Relaxed crystal structures

CsRbBr2 (R-3m), relaxed in r2SCAN+rVV10:
{"group": "R-3m", "cell": {"a": 4.958, "c": 24.504}, "sites": [["Rb", "3a", 0, 0, 0], ["Cs", "3b", 0, 0, 0.5], ["Br", "6c", 0, 0, 0.2553]]}

CsRbBr2 (R-3m), relaxed in r2SCAN:
{"group": "R-3m", "cell": {"a": 5.023, "c": 24.772}, "sites": [["Rb", "3a", 0, 0, 0], ["Cs", "3b", 0, 0, 0.5], ["Br", "6c", 0, 0, 0.2551]]}

Rb2IBr (R-3m), relaxed in r2SCAN+rVV10:
{"group": "R-3m", "cell": {"a": 4.997, "c": 24.535}, "sites": [["Br", "3a", 0, 0, 0], ["I", "3b", 0, 0, 0.5], ["Rb", "6c", 0, 0, 0.256]]}
